Relaxed structures from a DFT study of an N dangling bond (backed by two Si) near the interface of Si3N4 on Si(111)

They can include metastable forms and reference structures, such as a clean host or a free molecule. Learned potentials proposed many of the starting structures, and made any amorphous part.

A periodic cell (H49N166Si344, net moment 1 μB), relaxed in HSE06:
559
Lattice="11.5491 13.3358 0 -11.5491 13.3358 0 -0.9832 0.6514 26.3475" pbc="T T T"
Si 1.614 3.389 0.495
Si -4.111 6.502 0.454
Si -0.401 6.683 0.465
Si 1.614 16.724 0.495
Si -4.11 19.838 0.451
Si -0.4 20.019 0.464
Si 3.615 6.922 0.564
Si 3.615 20.257 0.565
Si 1.783 23.518 0.65
Si -5.859 10.204 0.714
Si 1.784 10.182 0.652
Si 5.691 10.203 0.711
Si -0.322 13.649 0.727
Si 11.227 13.65 0.727
Si -6.263 16.935 0.702
Si 5.287 16.935 0.704
Si -8.056 13.524 0.771
Si 3.494 13.524 0.772
Si -2.225 10.233 0.927
Si -2.225 23.569 0.926
Si -2.199 3.385 0.996
Si -2.198 16.721 0.994
Si -4.059 13.519 1.147
Si 7.491 13.519 1.147
Si 1.648 5.686 1.185
Si 1.648 19.022 1.184
Si -0.228 8.997 1.255
Si -0.228 22.333 1.254
Si -4.069 8.848 1.39
Si 7.48 8.848 1.389
Si -7.863 9.1 1.45
Si 3.687 9.1 1.45
Si -9.971 12.397 1.491
Si -6.08 12.403 1.548
Si 1.579 12.397 1.491
Si 5.47 12.402 1.546
Si -6.099 19.098 1.523
Si 5.45 19.098 1.525
Si -2.215 5.664 1.592
Si -8.056 15.722 1.568
Si 3.493 15.721 1.569
Si -4.28 15.812 1.605
Si 7.269 15.812 1.607
Si -2.215 19 1.591
Si -0.219 2.412 1.716
Si -0.218 15.747 1.716
Si -2.112 12.422 1.796
Si 9.438 12.421 1.797
Si 1.673 5.691 3.667
Si -0.22 9.014 3.712
Si 1.674 19.027 3.666
Si -0.221 22.35 3.712
Si -4.096 8.98 3.791
Si 7.453 8.98 3.791
Si 3.64 9.054 3.812
Si 3.639 22.39 3.811
Si -2.193 5.714 3.93
Si -9.916 12.396 3.863
Si -6.062 12.41 3.888
Si 1.635 12.396 3.863
Si 5.489 12.409 3.887
Si -7.989 15.726 3.913
Si 3.561 15.726 3.913
Si -4.158 15.756 3.942
Si 7.392 15.756 3.944
Si -2.193 19.05 3.929
Si -6.034 19.085 3.886
Si 5.516 19.085 3.888
Si -0.24 2.383 4.025
Si -0.24 15.719 4.025
Si -2.119 12.391 4.077
Si 9.43 12.391 4.078
Si 1.698 7.906 4.534
Si 1.697 21.242 4.533
Si 3.572 4.622 4.632
Si -2.144 7.951 4.62
Si -4.122 11.248 4.597
Si 7.427 11.248 4.598
Si -7.974 11.272 4.612
Si 3.577 11.272 4.612
Si 3.572 17.957 4.633
Si -2.144 21.287 4.619
Si -0.227 4.631 4.653
Si -6.021 7.957 4.676
Si 5.529 7.956 4.677
Si -0.211 11.209 4.683
Si -9.874 14.594 4.744
Si -6.059 14.625 4.708
Si -2.213 14.641 4.746
Si 1.676 14.594 4.744
Si 5.491 14.624 4.709
Si 9.336 14.64 4.748
Si -4.126 17.963 4.711
Si -0.226 17.967 4.652
Si 7.423 17.963 4.714
Si -0.212 24.544 4.684
Si 1.695 7.909 6.929
Si 1.695 21.246 6.928
Si -0.255 4.609 7.019
Si -2.168 7.941 6.984
Si -6.032 7.956 7.028
Si 5.517 7.955 7.03
Si -7.96 11.274 6.957
Si -4.136 11.277 6.971
Si -0.233 11.269 7.022
Si 3.593 11.274 6.957
Si 7.413 11.277 6.974
Si -7.961 17.937 7.02
Si -0.253 17.945 7.018
Si 3.59 17.938 7.02
Si -2.168 21.277 6.983
Si -0.233 24.605 7.024
Si -4.105 4.617 7.057
Si -9.871 14.608 7.089
Si -6.038 14.624 7.058
Si -2.21 14.617 7.093
Si 1.68 14.608 7.088
Si 5.513 14.624 7.059
Si 9.339 14.619 7.096
Si -4.107 17.952 7.054
Si 1.692 10.143 7.718
Si -2.195 10.176 7.712
Si -2.195 23.51 7.713
Si 1.689 23.478 7.722
Si -4.109 6.843 7.791
Si -0.232 6.827 7.759
Si 3.606 6.81 7.802
Si -6.049 10.187 7.798
Si 5.502 10.185 7.803
Si -11.81 13.512 7.843
Si -7.939 13.47 7.799
Si -0.26 13.512 7.838
Si 3.612 13.47 7.799
Si 1.658 16.847 7.849
Si 3.607 20.147 7.8
Si -4.108 20.176 7.791
Si -0.231 20.164 7.758
Si -2.187 3.499 7.866
Si 1.656 3.511 7.851
Si -4.141 13.488 7.862
Si 7.409 13.488 7.866
Si -6.018 16.848 7.861
Si -2.188 16.835 7.859
Si 5.533 16.848 7.861
Si -2.2 10.178 10.034
Si 1.688 10.177 10.042
Si -2.202 23.514 10.036
Si 1.684 23.51 10.046
Si -4.132 6.828 10.14
Si -0.233 6.816 10.107
Si -7.922 13.461 10.132
Si 3.631 13.461 10.132
Si -4.135 20.16 10.14
Si -0.23 20.154 10.105
Si -2.203 3.475 10.243
Si 1.644 3.517 10.228
Si 3.624 6.783 10.171
Si -6.055 10.187 10.162
Si 5.497 10.184 10.168
Si -11.806 13.549 10.214
Si -0.256 13.546 10.208
Si -5.985 16.845 10.247
Si -2.205 16.802 10.236
Si 5.568 16.845 10.248
Si 1.648 16.853 10.226
Si 3.627 20.12 10.169
Si -4.151 13.479 10.256
Si 7.399 13.481 10.261
Si -0.253 9.076 10.715
Si -0.26 22.411 10.724
Si 3.559 9.022 10.839
Si -4.104 9.064 10.838
Si -7.94 15.693 10.835
Si 3.613 15.693 10.834
Si -4.099 22.394 10.844
Si 3.558 22.359 10.838
Si -2.192 5.736 10.871
Si -9.857 12.392 10.879
Si -2.176 12.367 10.883
Si 1.694 12.393 10.877
Si 9.372 12.365 10.886
Si -2.188 19.068 10.861
Si 1.682 5.753 11.013
Si 1.686 19.09 11.009
Si -0.278 2.439 11.123
Si -6.078 12.361 11.112
Si 5.474 12.36 11.115
Si -0.277 15.774 11.113
Si -6.001 19.058 11.111
Si 5.551 19.06 11.107
Si -4.105 15.68 11.159
Si 7.447 15.682 11.165
Si -0.288 9.083 13.003
Si -0.272 22.421 13.014
Si -7.947 15.692 13.132
Si 3.61 15.692 13.132
Si -2.196 5.802 13.19
Si 3.463 9.048 13.153
Si -4.156 9.083 13.155
Si -2.175 12.345 13.205
Si 9.372 12.338 13.209
Si -9.882 12.454 13.215
Si 1.665 12.455 13.213
Si -2.18 19.108 13.178
Si -4.159 22.397 13.161
Si 3.475 22.384 13.151
Si 1.771 5.807 13.402
Si 1.784 19.145 13.396
Si -6.154 12.323 13.55
Si -0.307 15.899 13.546
Si -0.301 2.567 13.561
Si 5.402 12.314 13.551
Si -4.084 15.638 13.633
Si 7.469 15.639 13.642
Si -5.958 19.075 13.557
Si 5.599 19.075 13.553
Si -2.189 8.044 13.875
Si -0.204 11.258 13.89
Si -2.169 21.403 13.934
Si -0.204 24.595 13.894
Si -6.116 8.096 14.002
Si 5.424 8.097 14.006
Si 7.449 11.233 14.024
Si -4.105 11.25 14.013
Si -9.881 14.704 14.033
Si 1.673 14.71 14.031
Si 1.518 8.066 14.076
Si -7.905 17.818 14.09
Si 3.653 17.819 14.089
Si 1.531 21.403 14.077
Si -0.256 5.034 14.207
Si -8.164 11.123 14.175
Si 3.386 11.125 14.174
Si -0.224 18.373 14.235
Si -3.913 4.653 14.338
Si -2.021 14.399 14.301
Si 9.53 14.394 14.299
Si 5.323 14.548 14.342
Si -6.23 14.555 14.34
Si -3.911 17.991 14.335
H 7.627 11.043 15.491
H -3.921 11.056 15.483
N -1.879 8.219 15.593
N -6.165 8.708 15.621
N 5.396 8.74 15.612
N 0.143 11.226 15.627
N -1.885 21.319 15.582
N 0.149 24.565 15.626
N -9.583 14.785 15.738
N 1.965 14.791 15.736
N -8.013 17.217 15.692
N 3.541 17.219 15.692
N -0.551 5.874 15.816
N 1.027 8.436 15.794
N -8.551 10.455 15.813
N 2.996 10.457 15.813
H -4.428 15.459 15.802
H 7.1 15.481 15.802
N 1.032 21.772 15.79
N -1.712 13.581 15.858
N 9.84 13.58 15.858
N -0.475 19.134 15.855
N -3.457 4.802 16.031
H -2.189 9.11 15.965
N -3.445 18.117 16.02
N -6.76 14.577 16.068
N 4.787 14.573 16.069
H -5.407 8.374 16.21
H 6.204 8.479 16.172
Si -0.431 7.618 16.311
Si 1.324 10.11 16.32
Si -8.2 15.581 16.311
Si 3.352 15.583 16.31
Si -0.415 20.93 16.306
Si 1.322 23.444 16.321
H -10.014 14.123 16.386
H 1.534 14.128 16.383
Si -1.836 5.012 16.64
Si -7.249 9.577 16.629
Si 4.303 9.584 16.629
Si -1.826 18.332 16.641
H -0.295 3.192 16.68
Si -0.589 12.396 16.664
H -0.292 16.52 16.697
Si -0.589 25.729 16.665
N -4.372 15.566 16.812
N 7.163 15.583 16.811
N -1.269 3.397 16.859
N -1.27 16.712 16.868
Si -2.79 13.366 17.204
Si 8.764 13.366 17.203
N -4.509 13.009 17.275
N 7.043 13.018 17.275
Si -4.428 17.263 17.257
Si 7.109 17.276 17.262
Si -7.509 17.727 17.28
Si 4.034 17.732 17.283
Si -5.601 14.486 17.38
Si 5.949 14.491 17.381
H 3.242 7.631 17.509
H -3.366 7.897 17.538
N -5.902 17.933 17.497
N 5.638 17.952 17.507
H 3.235 20.964 17.516
H -3.388 21.3 17.515
H -8.033 12.42 17.578
H 3.515 12.428 17.58
H 2.017 5.438 17.667
N -6.33 10.571 17.684
N 5.219 10.579 17.683
N -1.885 11.909 17.667
N -10.9 13.056 17.73
N 0.646 13.056 17.731
H 2.004 18.767 17.675
N -1.88 25.256 17.677
N 3.667 8.51 17.788
N 3.666 21.842 17.792
N -8.281 16.212 17.891
N 3.268 16.213 17.891
N 2.954 5.531 18.038
N -0.708 8.162 18.042
N 0.99 10.404 18.02
Si -4.937 11.504 18.045
Si 6.614 11.511 18.045
N 2.943 18.866 18.041
N -0.693 21.488 18.035
N 0.993 23.738 18.021
N -2.013 19.174 18.127
N -1.981 5.822 18.153
H -11.252 13.879 18.21
H 0.298 13.882 18.21
Si -1.905 2.72 18.289
Si -1.901 16.044 18.299
Si -2.29 20.813 18.334
Si -2.275 7.447 18.395
N -2.16 14.37 18.443
N 9.385 14.383 18.437
N -3.699 10.362 18.534
N 7.848 10.374 18.537
N -8.33 12.155 18.51
N 3.217 12.158 18.51
N -3.373 3.62 18.642
N -3.367 16.947 18.643
Si -9.996 11.935 18.709
Si 1.553 11.937 18.71
H -1.503 5.379 18.928
H -1.54 18.757 18.921
Si 0.087 9.342 19.038
N -6.413 14.768 19.016
N 5.135 14.772 19.018
Si 0.087 22.671 19.032
Si -2.307 11.216 19.141
Si -2.305 24.554 19.141
H 0.146 3.524 19.161
Si -7.098 11.156 19.181
Si 4.452 11.161 19.18
H 0.14 16.86 19.169
Si -7.11 8.384 19.302
Si 4.441 8.386 19.299
N -0.598 2.897 19.434
N -5.418 8.116 19.378
N -0.592 16.219 19.443
N -5.419 21.455 19.375
N -5.664 12.064 19.488
N 5.885 12.071 19.487
H -4.218 14.416 19.543
H 7.332 14.42 19.546
Si -7.778 15.896 19.453
Si 3.77 15.896 19.454
Si 3.087 5.58 19.747
Si -4.202 9.254 19.681
Si -4.198 22.591 19.674
Si 3.084 18.915 19.75
Si -2.861 14.001 19.949
Si 8.691 14.006 19.945
H -9.9 15.076 19.925
H 1.64 15.095 19.926
N -3.072 7.782 19.995
N -1.204 10.157 20.006
N -3.071 21.12 19.968
N -1.203 23.49 20.003
N 3.709 7.132 20.147
Si -3.755 4.178 20.178
Si -5.966 13.582 20.171
Si 5.584 13.587 20.173
Si -3.752 17.513 20.174
N 3.71 20.464 20.151
N -4.937 5.417 20.297
N -7.424 9.814 20.267
N 4.123 9.817 20.264
N -2.957 12.326 20.318
N 8.596 12.332 20.319
N -7.475 17.5 20.271
N 4.071 17.499 20.274
N -4.932 18.752 20.291
N 1.184 9.001 20.351
N -10.04 11.965 20.443
N 1.508 11.964 20.444
N 1.185 22.336 20.35
N 1.534 6.106 20.537
Si -4.716 7.016 20.476
N -9.098 15.322 20.498
N 2.449 15.32 20.498
N 1.534 19.442 20.541
Si -4.704 20.354 20.464
Si 2.205 7.69 20.829
H -2.466 7.887 20.814
Si 2.204 21.026 20.831
H -2.45 21.216 20.775
N -2.262 4.525 20.937
N -2.259 17.858 20.934
Si -1.174 3.159 21.007
Si -1.173 16.49 21.013
N -4.344 9.933 21.217
N 7.209 9.934 21.213
N -2.377 15.15 21.159
N 9.174 15.155 21.156
N -4.771 16.576 21.231
N 6.777 16.576 21.233
Si -6.033 17.753 21.223
Si 5.512 17.751 21.226
N -7.176 12.958 21.267
N 4.374 12.96 21.268
Si 1.363 10.485 21.37
Si 1.361 23.82 21.368
Si -8.78 12.512 21.617
Si 2.77 12.512 21.618
N -4.977 13.992 21.567
N 6.572 13.994 21.569
Si -3.807 11.545 21.713
Si 7.745 11.545 21.71
N 0.333 3.916 21.788
Si -1.335 10.1 21.784
N 0.337 17.25 21.79
Si -1.336 23.432 21.78
Si 0.667 5.575 21.904
Si 0.669 18.909 21.906
Si -7.783 9.649 22.033
Si 3.769 9.649 22.03
Si -3.936 15.299 21.972
Si 7.614 15.299 21.973
N -5.014 7.354 22.149
N -5.005 20.689 22.14
Si -9.464 15.3 22.21
Si 2.084 15.299 22.21
N -8.809 10.937 22.335
N 2.742 10.937 22.335
N 2.722 8.265 22.377
N 2.723 21.6 22.379
Si -2.112 5.038 22.526
N -0.835 6.208 22.526
Si -4.946 8.977 22.546
N 0.15 10.435 22.518
Si -2.111 18.373 22.523
N -0.834 19.541 22.527
Si -4.94 22.312 22.539
N 0.149 23.768 22.516
N -2.426 11.166 22.601
Si -6.057 13.14 22.57
Si 5.494 13.14 22.571
N -2.425 24.5 22.599
N -1.936 8.698 22.758
N -9.116 13.681 22.768
N 2.433 13.68 22.769
N -1.935 22.032 22.758
N -6.349 18.322 22.871
N 5.198 18.32 22.875
N -5.016 11.892 23.002
N 6.535 11.891 23
H 2.604 5.486 23.113
N -6.469 9.554 23.062
N 5.083 9.55 23.057
H 2.605 18.822 23.115
N -10.937 15.263 23.192
N 0.611 15.261 23.193
N -3.483 5.512 23.325
N 1.686 5.887 23.285
N -8.207 16.032 23.254
N 3.342 16.03 23.255
N -3.481 18.845 23.323
N 1.686 19.222 23.288
N -1.594 3.613 23.404
Si -5.081 6.111 23.391
N -1.594 16.944 23.398
Si -5.078 19.449 23.386
Si 0.104 3.528 23.49
Si 0.105 16.863 23.491
Si -1.065 7.476 23.654
N -3.734 15.241 23.67
N 7.817 15.242 23.67
Si -1.065 20.812 23.654
Si 1.971 7.545 23.774
Si -2.643 9.921 23.788
Si 1.971 20.881 23.776
Si -2.642 23.257 23.786
N -6.58 13.909 24.014
N 4.97 13.907 24.015
Si -8.244 14.416 24.029
Si 3.305 14.415 24.029
Si -7.143 17.19 24.004
Si 4.405 17.187 24.007
N 0.425 8.209 24.137
N -4.262 9.536 24.078
Si -5.602 10.657 24.067
Si 5.949 10.654 24.063
N 0.424 21.544 24.138
N -4.26 22.87 24.075
Si 0.187 9.944 24.175
Si 0.186 23.279 24.173
Si -2.418 2.671 24.588
Si -5.186 14.863 24.562
Si 6.364 14.862 24.562
Si -2.418 16.005 24.586
N -1.38 10.163 24.909
Si -10.952 15.054 24.9
Si 0.597 15.052 24.9
N -5.94 16.32 24.882
N 5.608 16.318 24.884
N -1.38 23.5 24.909
Si -3.187 5.702 25.006
H 3.896 7.987 24.963
H -9.53 11.194 24.959
H 2.02 11.194 24.961
Si -3.186 19.037 25.004
H 3.896 21.325 24.965
N -1.861 6.873 25.134
N -1.86 20.208 25.133
N 0.637 3.493 25.164
N -4.807 6.451 25.155
N 2.962 7.65 25.17
H 4.952 12.248 25.215
H -6.597 12.252 25.22
N 0.636 16.828 25.164
H -5.254 16.993 25.219
H 6.293 16.992 25.222
N -4.806 19.787 25.152
N 2.963 20.985 25.172
N 1.129 10.828 25.266
H -1.418 11.091 25.31
H -8.162 18.908 25.32
H 3.387 18.907 25.322
N 1.129 24.164 25.265
H -1.418 24.429 25.308
N -1.188 1.475 25.352
N 5.07 11.248 25.378
N -6.479 11.252 25.381
N -9.381 14.332 25.384
N 2.168 14.331 25.384
N -1.189 14.809 25.351
N -7.661 18.031 25.392
N 3.887 18.03 25.395
N -3 4.037 25.597
H -3.883 13.32 25.607
H 7.668 13.32 25.607
N -2.998 17.372 25.595
H -3.403 11.27 25.837
H 8.146 11.27 25.837
N -4.474 14.098 25.865
N 7.077 14.099 25.865
